Relaxed structures: F-43m ZnTe(110) on I-42d CdSiAs2(101)

3 cells of ZnTe(110) on 2 of CdSiAs2(101), with [001] along [010]; the film is strained by −3.0% and −3.9% in the plane and +2.7% along its normal. The learned potential PET-MAD placed the film on the substrate, for up to three pairs of terminations. DFT then relaxed up to 6 Å on each side of the interface, with the rest of the substrate held and the rest of the film rigid, and the same atoms of each slab alone.

The interface (40 As, 20 Cd, 20 Si, 27 Te and 27 Zn atoms), relaxed in r2SCAN+rVV10:
134
Lattice="5.8999 0 0 0 12.4103 0 0 0 60.48" pbc="T T F"
As 0.9 6.639 7.533
Cd 2.827 5.122 8.007
Cd 2.498 8.332 8.808
As 1.248 10.627 9.097
As 4.672 3.935 9.255
Si 0.032 5.946 9.604
As 1.67 1.82 10.017
Si 2.625 12.159 10.179
As 4.634 7.859 10.297
Si 3.009 3.571 10.938
Si 5.855 9.783 10.9
As 1.493 5.361 11.4
As 4.479 11.655 11.422
Cd 0.1 1.312 12.146
Cd 2.928 7.386 12.261
As 4.198 3.092 12.902
As 1.22 9.309 12.859
Cd 0 4.995 13.523
Cd 2.95 11.2 13.523
As 1.475 0.805 14.382
As 4.425 7.01 14.382
Si 2.95 2.593 14.821
Si 0 8.799 14.821
As 1.713 4.495 15.47
As 4.663 10.7 15.47
Si 0 0.192 16.119
Si 2.95 6.397 16.119
As 4.425 1.981 16.558
As 1.475 8.186 16.558
Cd 0 3.996 17.416
Cd 2.95 10.201 17.416
As 4.186 5.898 18.065
As 1.237 12.103 18.065
Cd 2.95 1.594 18.714
Cd 0 7.8 18.714
As 1.475 3.61 19.573
As 4.425 9.815 19.573
Si 2.95 5.398 20.012
Si 0 11.603 20.012
As 4.663 1.095 20.66
As 1.713 7.3 20.66
Si 0 2.997 21.309
Si 2.95 9.202 21.309
As 4.425 4.785 21.748
As 1.475 10.991 21.748
Cd 2.95 0.596 22.607
Cd 0 6.801 22.607
As 1.237 2.497 23.256
As 4.186 8.703 23.256
Cd 2.95 4.399 23.904
Cd 0 10.604 23.904
As 4.425 0.209 24.763
As 1.475 6.415 24.763
Si 0 1.998 25.202
Si 2.95 8.203 25.202
As 4.663 3.9 25.851
As 1.713 10.105 25.851
Si 0 5.802 26.5
Si 2.95 12.007 26.5
As 1.475 1.385 26.939
As 4.425 7.59 26.939
Cd 2.95 3.4 27.797
Cd 0 9.605 27.797
As 1.297 5.404 28.359
As 4.15 11.428 28.512
Cd 5.891 0.906 29.035
Cd 3.068 7.187 29.271
As 4.547 3.016 29.78
As 1.452 9.179 30.096
Si 0.079 4.856 30.254
Si 2.927 10.99 30.525
As 1.726 0.545 30.971
Si 2.967 2.521 31.447
As 4.636 6.509 31.41
As 1.835 4.568 31.745
Si 5.818 8.526 31.755
As 4.379 10.357 32.403
Cd 5.79 0.179 32.798
Cd 5.613 4.238 33.223
As 4.187 2.141 33.354
Te 1.258 8.169 34.503
Zn 3.013 10.154 34.533
Te 1.411 12.158 35.126
Zn 2.842 1.881 35.267
Zn 2.526 6.132 35.424
Te 1.291 3.946 35.514
Zn 0.037 8.21 36.997
Te 4.218 10.122 37.019
Te 4.333 6.147 37.261
Zn 5.851 12.126 37.273
Te 4.306 1.81 37.419
Zn 5.691 3.948 37.578
Te 1.29 8.128 39.368
Zn 2.96 10.116 39.387
Zn 2.828 1.828 39.53
Zn 2.894 6.117 39.475
Te 1.335 12.146 39.492
Te 1.401 3.99 39.586
Te 4.288 1.882 41.686
Zn 5.835 3.949 41.686
Te 4.288 6.018 41.686
Zn 5.835 8.086 41.686
Te 4.288 10.155 41.686
Zn 5.835 12.223 41.686
Zn 2.885 1.881 43.895
Te 1.339 3.95 43.895
Zn 2.885 6.018 43.895
Te 1.339 8.087 43.895
Zn 2.885 10.154 43.895
Te 1.339 12.223 43.895
Te 4.288 1.882 46.104
Zn 5.835 3.949 46.104
Te 4.288 6.018 46.104
Zn 5.835 8.086 46.104
Te 4.288 10.155 46.104
Zn 5.835 12.223 46.104
Zn 2.864 1.885 48.27
Te 1.309 3.954 48.342
Zn 2.864 6.021 48.27
Te 1.309 8.091 48.342
Zn 2.864 10.158 48.27
Te 1.309 12.227 48.342
Te 4.289 1.89 50.464
Te 4.289 6.027 50.464
Te 4.289 10.164 50.464
Zn 5.861 3.958 50.627
Zn 5.861 8.095 50.627
Zn 5.861 12.232 50.627
Zn 2.391 1.891 52.182
Zn 2.391 6.028 52.182
Zn 2.391 10.165 52.182
Te 1.139 3.96 52.966
Te 1.139 8.097 52.966
Te 1.139 12.233 52.966

The strained slab of F-43m ZnTe(110) alone (27 Te and 27 Zn atoms), relaxed in r2SCAN+rVV10:
54
Lattice="5.8999 0 0 0 12.4103 0 0 0 32" pbc="T T F"
Te 1.145 3.945 6.93
Te 1.142 8.083 6.929
Te 1.143 12.218 6.929
Zn 2.396 1.876 7.713
Zn 2.396 6.014 7.713
Zn 2.395 10.15 7.713
Zn 5.863 3.943 9.268
Zn 5.863 8.081 9.268
Zn 5.864 12.218 9.269
Te 4.291 1.875 9.432
Te 4.292 6.012 9.432
Te 4.292 10.151 9.432
Zn 2.866 1.87 11.623
Te 1.311 3.939 11.555
Zn 2.866 6.007 11.622
Te 1.311 8.076 11.555
Zn 2.866 10.143 11.623
Te 1.312 12.213 11.556
Te 4.289 1.867 13.79
Zn 5.836 3.935 13.79
Te 4.289 6.004 13.79
Zn 5.836 8.071 13.79
Te 4.289 10.141 13.79
Zn 5.836 12.208 13.79
Zn 2.886 1.866 15.999
Te 1.339 3.936 15.999
Zn 2.886 6.003 15.999
Te 1.339 8.072 15.999
Zn 2.886 10.14 15.999
Te 1.339 12.209 15.999
Te 4.289 1.867 18.209
Zn 5.836 3.935 18.209
Te 4.289 6.004 18.209
Zn 5.836 8.071 18.209
Te 4.289 10.141 18.209
Zn 5.836 12.208 18.209
Zn 2.865 1.87 20.375
Te 1.31 3.939 20.447
Zn 2.865 6.007 20.375
Te 1.31 8.076 20.447
Zn 2.865 10.143 20.375
Te 1.31 12.213 20.447
Te 4.29 1.876 22.568
Te 4.29 6.013 22.568
Te 4.29 10.149 22.568
Zn 5.861 3.944 22.732
Zn 5.861 8.081 22.732
Zn 5.861 12.217 22.732
Zn 2.392 1.877 24.287
Zn 2.392 6.013 24.287
Zn 2.392 10.15 24.287
Te 1.139 3.945 25.071
Te 1.139 8.082 25.071
Te 1.139 12.219 25.071
